Relaxed point defects in Cd2PI (I-42d)

Each is one defect in a periodic cell, named by the atoms that it adds and removes. Nearby atoms may have rearranged, and its site needn't be the most stable one. Unless it was free, the lattice is the bulk crystal's, which may come from another functional.

One I vacancy (Cd24I11P12, charge +1), relaxed in r2SCAN+rVV10:
47
Lattice="3.1702 -9.5105 -6.2829 3.1702 9.5105 -6.2829 9.5105 -3.1702 6.2829" pbc="T T T"
P 6.307 -3.187 -9.451
I 9.484 0.001 -9.403
Cd 4.579 2.338 -8.06
Cd 8.103 -2.354 -8.042
Cd 4.798 -4.29 -7.837
I 6.358 -6.355 -6.278
P 9.535 -3.179 -6.258
I 6.334 6.347 -6.277
Cd 4.227 -7.947 -4.733
Cd 8.44 -4.77 -4.719
Cd 14.801 -4.741 -4.727
Cd 10.597 -1.546 -4.748
Cd 4.228 4.762 -4.749
Cd 3.988 -1.757 -4.55
Cd 8.7 1.75 -4.536
P 3.214 -6.331 -3.172
I 6.324 -3.161 -3.152
I 6.343 3.164 -3.158
P 9.507 -6.335 -3.144
I 12.688 -3.163 -3.145
P 3.178 0.035 -3.123
P 9.523 -0.042 -3.113
P 9.501 6.334 -3.141
Cd 7.934 -7.394 -1.574
Cd 11.089 -5.276 -1.584
Cd 7.894 -1.06 -1.566
Cd 1.575 -1.039 -1.574
Cd 4.794 1.055 -1.564
Cd 4.715 -5.248 -1.537
Cd 11.063 1.079 -1.525
Cd 7.965 5.263 -1.535
P 12.686 -6.366 -0.051
I 9.506 -9.513 -0.016
P 6.347 -6.311 -0.026
I 9.517 -3.176 -0.012
P 6.345 -0.002 0.019
P 12.659 -0.021 0.014
I 9.52 3.164 0.02
Cd 11.619 -7.96 1.513
Cd 7.405 -4.711 1.541
Cd 11.584 -1.631 1.545
Cd 5.288 -1.576 1.588
Cd 7.39 1.584 1.586
I 9.509 -6.348 3.13
I 9.518 -0.002 3.135
Cd 7.937 -2.117 4.676
P 9.496 -3.165 6.267

One I vacancy (Cd24I11P12, charge -1), relaxed in r2SCAN+rVV10:
47
Lattice="3.1702 -9.5105 -6.2829 3.1702 9.5105 -6.2829 9.5105 -3.1702 6.2829" pbc="T T T"
P 6.343 -3.078 -9.392
I 9.447 -0.015 -9.33
P 6.193 2.888 -9.258
Cd 4.68 -4.216 -7.935
Cd 7.022 -1.543 -7.407
Cd 5.183 1.246 -7.425
P 9.023 -2.911 -6.372
I 6.323 -6.38 -6.325
I 12.689 -0.01 -6.257
P 3.572 3.007 -6.277
P 3.255 -3.178 -6.172
Cd 4.617 -1.109 -5.455
Cd 14.789 -4.837 -4.861
Cd 10.433 -1.621 -4.785
Cd 4.217 -7.946 -4.714
Cd 8.41 -4.624 -4.677
Cd 4.221 4.766 -4.63
Cd 8.841 1.721 -4.477
P 3.338 -0.142 -3.399
P 9.49 -6.297 -3.188
I 12.605 -3.244 -3.236
I 12.661 3.149 -3.154
I 6.242 -3.165 -3.118
I 6.412 3.182 -3.123
P 9.409 6.398 -3.082
P 9.602 -0.08 -3.015
Cd 1.702 -1.041 -1.758
Cd 4.724 1.002 -1.701
Cd 7.524 5.649 -1.653
Cd 7.925 -7.43 -1.622
Cd 11.424 0.757 -1.559
Cd 11.141 -5.474 -1.546
Cd 4.645 -5.417 -1.546
Cd 7.877 -1.109 -1.541
I 9.507 3.174 -0.156
P 0.12 -0.051 -0.094
P 6.383 -6.314 -0.005
I 3.203 -3.164 0.003
I 9.518 -3.177 0.044
P 6.298 0.057 -0.034
Cd 7.401 1.712 1.441
Cd 7.323 -4.648 1.58
Cd 5.274 -1.485 1.595
Cd 11.721 -1.514 1.598
Cd 11.786 -7.967 1.764
I 9.476 -0.021 3.054
Cd 7.934 -2.166 4.739

One P vacancy (Cd24I12P11, charge +3), relaxed in r2SCAN+rVV10:
47
Lattice="3.1702 -9.5105 -6.2829 3.1702 9.5105 -6.2829 9.5105 -3.1702 6.2829" pbc="T T T"
P 6.433 -3.121 -9.451
P 6.274 3.162 -9.406
Cd 7.864 -1.984 -7.79
Cd 4.801 2.035 -7.772
Cd 4.929 -4.109 -7.735
I 6.419 -6.355 -6.293
P 3.261 -3.069 -6.264
P 9.447 -3.136 -6.306
P 3.169 3.08 -6.257
I 6.392 0.053 -6.239
I 6.249 6.285 -6.184
Cd 10.436 -1.513 -4.777
Cd 4.266 -1.424 -4.712
Cd 8.48 -4.664 -4.641
Cd 8.46 1.697 -4.648
Cd 4.131 4.624 -4.635
Cd 4.949 -7.524 -4.159
Cd 14.06 -5.202 -4.241
P 9.494 0.05 -3.156
I 12.629 3.007 -3.214
I 6.501 -9.617 -3.121
P 9.506 -6.326 -3.145
I 6.28 -3.151 -3.143
I 12.576 -3.077 -3.137
P 3.12 0.108 -3.109
I 6.291 3.175 -3.092
P 9.542 6.197 -3.137
Cd 10.678 -10.943 -2.114
Cd 1.984 -1.769 -2.094
Cd 4.695 -5.225 -1.552
Cd 7.916 -1.068 -1.646
Cd 7.83 5.332 -1.592
Cd 7.939 -7.305 -1.527
Cd 11.092 -5.366 -1.54
Cd 11.107 0.905 -1.541
Cd 4.804 0.969 -1.543
I 9.503 -3.204 -0.057
I 9.446 3.156 -0.092
I 9.559 -9.464 0.039
P 6.292 -6.304 -0.017
P 6.38 -0.079 0.001
Cd 11.803 -7.95 1.462
Cd 7.486 -4.741 1.461
Cd 5.386 -1.781 1.453
Cd 11.486 -1.671 1.487
Cd 7.293 1.612 1.521
I 9.597 0.137 3.139

One P vacancy (Cd24I12P11, charge -3), relaxed in r2SCAN+rVV10:
47
Lattice="3.1702 -9.5105 -6.2829 3.1702 9.5105 -6.2829 9.5105 -3.1702 6.2829" pbc="T T T"
P 6.232 -2.87 -9.56
I 9.669 -0.098 -9.217
Cd 4.77 -4.096 -7.981
Cd 7.919 -2.258 -7.883
Cd 4.827 2.33 -7.943
I 6.454 -6.199 -6.368
P 3.185 -3.217 -6.269
P 9.534 -3.209 -6.278
I 12.768 -0.135 -6.298
I 6.313 -0.007 -6.296
Cd 4.183 -8.534 -4.914
Cd 4.072 5.043 -4.852
Cd 10.553 -1.53 -4.768
Cd 8.389 1.596 -4.752
Cd 8.515 -4.835 -4.715
Cd 14.787 -4.078 -4.727
Cd 4.133 -1.575 -4.688
P 3.345 -6.581 -3.34
I 6.357 -3.188 -3.163
P 9.417 -0.006 -3.173
I 6.289 3.256 -3.234
P 9.524 -6.408 -3.097
P 3.171 0.029 -3.103
I 12.412 -3.035 -2.862
Cd 11.062 1.085 -1.676
Cd 4.68 -5.362 -1.645
Cd 4.817 1.094 -1.595
Cd 7.98 5.331 -1.615
Cd 7.999 -7.499 -1.466
Cd 11.043 -5.306 -1.48
Cd 7.889 -1.07 -1.539
Cd 1.381 -0.008 -1.272
Cd 11.34 6.198 -1.113
I 3.166 -3.146 -0.111
P 12.701 0.114 -0.076
P 6.313 -6.355 -0.048
P 6.297 -0.035 0.045
I 9.4 3.053 -0.034
I 9.471 -3.155 0.089
Cd 11.69 -8.06 1.564
Cd 7.243 -4.813 1.633
Cd 5.259 -1.697 1.588
Cd 11.814 -1.487 1.58
Cd 7.451 1.502 1.62
I 9.504 -6.447 3.012
I 9.6 0.045 3.135
P 6.491 -3.106 3.218

One P vacancy (Cd24I12P11, charge +1), relaxed in r2SCAN+rVV10:
47
Lattice="3.1702 -9.5105 -6.2829 3.1702 9.5105 -6.2829 9.5105 -3.1702 6.2829" pbc="T T T"
Cd 5.744 -1.297 -11.257
P 6.438 -3.013 -9.554
P 6.344 2.846 -9.588
Cd 4.796 -3.711 -7.87
Cd 7.993 -2.086 -7.851
Cd 4.752 2.017 -7.855
I 6.159 -6.358 -6.251
P 9.488 -3.234 -6.264
I 12.727 -0.052 -6.27
P 3.216 3.12 -6.257
P 9.496 3.126 -6.289
P 3.138 -3.033 -6.197
I 6.271 -0.071 -6.166
Cd 4.216 -8.332 -4.905
Cd 8.46 1.482 -4.755
Cd 8.316 -4.78 -4.713
Cd 4.283 4.715 -4.686
Cd 10.524 -1.738 -4.605
Cd 3.922 -1.561 -4.357
I 12.82 -3.26 -3.272
I 6.435 -9.568 -3.198
P 9.505 -6.309 -3.16
P 9.501 6.164 -3.2
I 6.239 -3.166 -3.102
P 9.605 0.002 -3.131
I 6.341 3.11 -3.077
P 2.828 0.056 -2.817
Cd 4.816 -5.568 -1.784
Cd 7.946 -7.382 -1.578
Cd 7.938 -0.963 -1.605
Cd 11.182 1.094 -1.555
Cd 11.039 -5.249 -1.547
Cd 4.662 1.063 -1.483
Cd 7.956 5.211 -1.49
Cd 1.293 -0.811 -0.986
I 3.115 -3.187 -0.092
I 9.512 -3.13 0.012
P 6.327 -0.019 -0.001
I 9.716 3.263 0.061
Cd 5.297 -1.766 1.436
Cd 11.845 -8.06 1.489
Cd 7.567 -4.876 1.538
Cd 7.358 1.654 1.495
Cd 11.664 -1.59 1.636
I 9.564 0.193 3.172
I 9.626 -6.277 3.265
Cd 7.576 -1.55 4.149

One P vacancy (Cd24I12P11, charge -1), relaxed in r2SCAN+rVV10:
47
Lattice="3.1702 -9.5105 -6.2829 3.1702 9.5105 -6.2829 9.5105 -3.1702 6.2829" pbc="T T T"
Cd 6.099 -1.071 -10.928
P 6.359 -3.129 -9.514
I 9.635 -0.044 -9.265
Cd 4.729 -4.117 -7.935
Cd 7.973 -2.277 -7.854
Cd 4.724 2.187 -7.898
I 6.303 -0.034 -6.313
P 9.471 3.122 -6.334
I 6.196 -6.406 -6.227
P 9.52 -3.234 -6.208
Cd 8.418 1.519 -4.769
Cd 4.245 4.774 -4.777
Cd 8.399 -4.842 -4.701
Cd 4.143 -1.588 -4.656
Cd 10.623 -1.613 -4.683
Cd 4.021 -8.152 -4.525
P 3.149 -6.252 -3.17
P 9.5 -0.014 -3.161
I 6.315 3.146 -3.155
I 12.625 3.092 -3.244
P 9.533 -6.354 -3.112
I 6.323 -3.158 -3.136
I 12.706 -3.158 -3.145
P 9.425 6.324 -3.138
P 3.12 -0.027 -3.039
Cd 4.711 -5.24 -1.558
Cd 11.091 -5.183 -1.583
Cd 7.913 -1.036 -1.572
Cd 1.127 -0.661 -1.638
Cd 11.033 1.096 -1.563
Cd 8.005 -7.447 -1.508
Cd 4.712 1.068 -1.503
Cd 7.938 5.217 -1.502
I 9.626 -9.691 -0.067
I 3.053 -3.017 -0.073
P 12.665 -6.303 -0.025
P 6.358 0.034 0.022
P 12.642 0.009 -0.017
I 9.474 -3.159 0.062
I 9.623 3.247 0.056
Cd 11.56 -7.95 1.458
Cd 7.245 -4.815 1.586
Cd 5.272 -1.571 1.557
Cd 11.715 -1.577 1.621
Cd 7.472 1.633 1.558
I 9.523 0.051 3.126
Cd 8.264 -2.613 4.501

One Cd vacancy (Cd23I12P12, charge -2), relaxed in r2SCAN+rVV10:
47
Lattice="3.1702 -9.5105 -6.2829 3.1702 9.5105 -6.2829 9.5105 -3.1702 6.2829" pbc="T T T"
Cd 5.608 -1.257 -10.977
P 6.496 2.664 -9.635
I 9.487 -0.027 -9.47
P 6.337 -3.053 -9.438
Cd 4.757 2.477 -7.952
Cd 4.761 -4.158 -7.878
Cd 7.982 -2.095 -7.85
I 6.342 -6.282 -6.329
I 12.649 -0.025 -6.279
P 9.461 3.14 -6.338
P 9.523 -3.176 -6.244
I 6.308 -0.044 -6.233
P 3.339 -8.982 -6.092
Cd 8.43 -4.834 -4.765
Cd 8.468 1.515 -4.767
Cd 4.191 4.874 -4.753
Cd 2.412 -5.049 -4.728
Cd 4.188 -1.635 -4.682
Cd 10.619 -1.61 -4.666
I 6.315 3.171 -3.18
P 9.495 6.294 -3.175
P 9.462 -6.386 -3.131
I 6.311 -3.22 -3.117
I 12.627 -3.201 -3.053
P 3.134 -0.035 -3.116
P 9.5 -0.017 -3.124
Cd 4.613 -5.552 -1.7
Cd 7.875 -7.523 -1.587
Cd 11.066 -5.342 -1.569
Cd 7.869 -1.06 -1.589
Cd 11.047 1.147 -1.573
Cd 7.904 5.279 -1.569
Cd 4.687 1.101 -1.54
Cd 1.443 -0.803 -1.447
P 12.64 -6.402 0.029
I 3.17 -3.168 -0.045
I 9.491 -3.181 0.021
P 6.299 -0.005 -0.002
P 12.64 0.064 0.001
I 9.523 3.224 0.049
Cd 7.357 -4.849 1.567
Cd 5.231 -1.557 1.618
Cd 11.678 -1.579 1.579
Cd 7.4 1.568 1.571
I 9.518 -6.329 3.141
I 9.529 0.036 3.107
Cd 7.944 -2.468 4.787

One interstitial I atom (Cd24I13P12, charge +1), loosely relaxed in r2SCAN+rVV10:
49
Lattice="3.1702 -9.5105 -6.2829 3.1702 9.5105 -6.2829 9.5105 -3.1702 6.2829" pbc="T T T"
P 6.281 -3.182 -9.411
Cd 4.581 -4.564 -8.239
Cd 7.889 -2.056 -7.909
Cd 4.87 2.283 -7.921
I 6.965 0.525 -6.561
P 9.557 -3.07 -6.403
I 6.21 -6.196 -6.282
I 4.53 -1.733 -6.254
P 3.317 3.136 -6.233
P 15.698 -3.078 -6.136
Cd 8.562 -4.798 -5.003
Cd 10.572 -1.544 -4.766
Cd 14.701 -4.769 -4.662
Cd 4.25 4.797 -4.674
Cd 4.221 -7.888 -4.637
Cd 8.746 1.792 -4.559
Cd 4.599 -1.622 -3.373
I 6.395 -9.499 -3.272
P 9.356 -6.409 -3.348
P 3.279 -6.137 -3.179
I 12.644 -3.076 -3.158
P 9.668 0.046 -3.12
I 6.355 3.175 -3.119
I 6.682 -3.33 -2.911
P 3.012 0.103 -2.841
Cd 10.886 -5.159 -1.906
Cd 7.947 5.294 -1.651
Cd 7.868 -7.388 -1.635
Cd 8.034 -0.868 -1.561
Cd 11.032 -11.547 -1.502
Cd 11.217 1.008 -1.479
Cd 4.785 -5.35 -1.411
Cd 4.683 1.281 -1.414
Cd 1.43 -1.046 -1.323
P 12.339 -6.632 -0.484
I 9.669 -3.148 -0.065
P 6.319 0.007 -0.068
I 9.537 -9.386 -0.002
I 3.185 -3.144 0.033
I 9.528 3.157 -0.033
P 6.538 -6.193 0.064
Cd 11.877 -1.822 1.421
Cd 5.354 -1.577 1.548
Cd 7.444 1.554 1.493
Cd 11.614 -7.768 1.607
Cd 7.603 -4.583 1.576
I 9.481 -0.254 2.872
P 6.398 -3.128 3.139
I 9.563 -6.281 3.21

One interstitial I atom (Cd24I13P12, charge -1), relaxed in r2SCAN+rVV10:
49
Lattice="3.1702 -9.5105 -6.2829 3.1702 9.5105 -6.2829 9.5105 -3.1702 6.2829" pbc="T T T"
P 6.48 -3.302 -9.42
Cd 4.918 2.124 -8.082
Cd 7.978 -2.048 -7.89
Cd 5.029 -4.134 -7.648
P 3.379 3.103 -6.461
P 9.553 -3.081 -6.289
I 6.377 0.024 -6.303
P 3.397 -3.001 -6.19
I 12.55 0.026 -6.246
I 6.63 -6.255 -6.015
Cd 4.11 -7.933 -5.063
Cd 4.289 4.65 -4.78
Cd 10.551 -1.498 -4.687
Cd 8.498 1.584 -4.722
Cd 14.707 -5.007 -4.63
Cd 8.672 -4.628 -4.591
Cd 4.297 -1.426 -4.553
P 3.298 -6.343 -3.367
I 6.296 -9.468 -3.187
I 12.717 -3.175 -3.195
P 2.93 0.071 -3.177
I 6.355 3.158 -3.15
P 9.612 -6.362 -3.106
I 6.384 -3.108 -3.141
P 9.488 0.033 -3.085
Cd 4.807 -5.29 -1.728
Cd 1.423 -1.174 -1.667
Cd 4.449 1.256 -1.683
Cd 7.91 5.408 -1.659
Cd 7.92 -7.368 -1.599
Cd 11.332 -5.447 -1.618
I 12.856 -9.634 -1.502
Cd 7.903 -0.92 -1.453
Cd 11.098 1.032 -1.491
I 9.52 -3.466 -0.277
P 5.992 0.044 -0.226
I 9.449 3.356 -0.185
P 6.288 -6.341 -0.059
I 3.162 -3.229 -0.137
P 12.557 6.032 0.038
Cd 11.705 -1.709 1.249
I 9.367 -0.06 1.286
Cd 11.718 -7.92 1.373
Cd 6.994 1.601 1.389
Cd 7.412 -4.74 1.461
Cd 5.173 -1.525 1.47
I 9.479 -6.402 2.992
P 6.295 -3.122 2.97
Cd 7.845 -2.381 4.715

P in place of one Cd atom (Cd23I12P13, charge +3), loosely relaxed in r2SCAN+rVV10:
48
Lattice="3.1702 -9.5105 -6.2829 3.1702 9.5105 -6.2829 9.5105 -3.1702 6.2829" pbc="T T T"
P 6.353 2.863 -9.68
P 6.43 -3.17 -9.535
I 9.428 0.012 -9.492
Cd 4.716 -4.014 -7.996
Cd 7.923 -2.117 -7.877
Cd 4.779 1.783 -7.903
P 3.342 3.181 -6.44
P 9.467 -3.24 -6.32
I 12.601 -0.05 -6.251
P 9.393 3.151 -6.311
P 3.227 -3.187 -6.233
I 6.327 -0.087 -6.241
P 3.152 -9.245 -6.072
I 5.918 -6.564 -6.026
P 4.149 -7.883 -4.808
Cd 4.342 4.769 -4.836
Cd 10.319 -1.586 -4.721
Cd 8.325 1.637 -4.665
Cd 8.576 -4.68 -4.55
Cd 14.679 -4.67 -4.562
Cd 4.114 -1.582 -4.582
P 9.512 -6.377 -3.065
I 6.314 -3.167 -3.134
I 12.557 -3.224 -3.146
P 3.088 0.112 -3.106
P 9.489 0.075 -3.138
I 6.306 3.216 -3.061
P 9.652 6.261 -3.034
Cd 4.817 -5.322 -1.798
Cd 11.221 1.056 -1.688
Cd 11.119 -11.307 -1.646
Cd 7.823 -7.396 -1.597
Cd 4.883 0.888 -1.643
Cd 8.01 -0.985 -1.476
Cd 8.009 5.236 -1.486
Cd 11.021 -5.32 -1.419
Cd 1.642 -0.972 -1.418
I 3.254 -3.145 -0.095
I 9.537 -3.144 0.045
I 9.655 3.189 0.023
P 6.378 0.016 0.076
Cd 11.496 -8.001 1.393
Cd 7.383 -4.759 1.488
Cd 11.736 -1.505 1.452
Cd 7.439 1.671 1.564
Cd 5.452 -1.633 1.656
I 9.645 -6.297 3.138
I 9.592 0.063 3.111

P in place of one Cd atom (Cd23I12P13, charge +1), relaxed in r2SCAN+rVV10:
48
Lattice="3.1702 -9.5105 -6.2829 3.1702 9.5105 -6.2829 9.5105 -3.1702 6.2829" pbc="T T T"
P 6.224 2.965 -9.737
P 6.362 -3.151 -9.501
I 9.745 -0.283 -9.251
Cd 4.781 -4.155 -7.881
Cd 7.956 -2.219 -7.869
Cd 4.753 1.875 -7.899
P 3.285 3.193 -6.393
I 6.284 -6.302 -6.287
P 9.497 -3.288 -6.275
I 6.309 -0.072 -6.275
I 12.577 -0.028 -6.27
P 3.204 -3.18 -6.237
P 3.107 -9.076 -6.018
Cd 8.392 1.617 -4.753
Cd 4.293 4.827 -4.824
Cd 8.447 -4.838 -4.677
Cd 10.351 -1.598 -4.725
P 4.249 -7.921 -4.588
Cd 14.756 -4.602 -4.581
Cd 4.094 -1.622 -4.542
P 9.482 0.068 -3.158
P 9.512 -6.383 -3.086
I 6.299 -3.198 -3.134
I 12.576 -3.193 -3.146
P 3.107 0.092 -3.061
I 6.332 3.221 -3.145
Cd 4.732 -5.468 -1.852
Cd 11.179 1.074 -1.668
Cd 11.063 -11.447 -1.605
Cd 7.841 -7.46 -1.62
Cd 7.941 -0.997 -1.556
Cd 4.813 1.093 -1.566
Cd 11.048 -5.337 -1.471
Cd 8.007 5.29 -1.545
Cd 1.654 -0.726 -1.226
P 6.238 -6.337 -0.099
I 3.194 -3.125 -0.113
I 9.545 -3.136 0.007
P 6.352 0.002 0.029
I 9.653 3.209 0.039
Cd 11.413 -7.94 1.417
Cd 7.431 -4.809 1.457
Cd 11.721 -1.518 1.52
Cd 5.416 -1.656 1.61
Cd 7.408 1.605 1.579
I 9.582 -6.276 3.149
I 9.561 0.016 3.137
P 6.485 -3.279 3.155
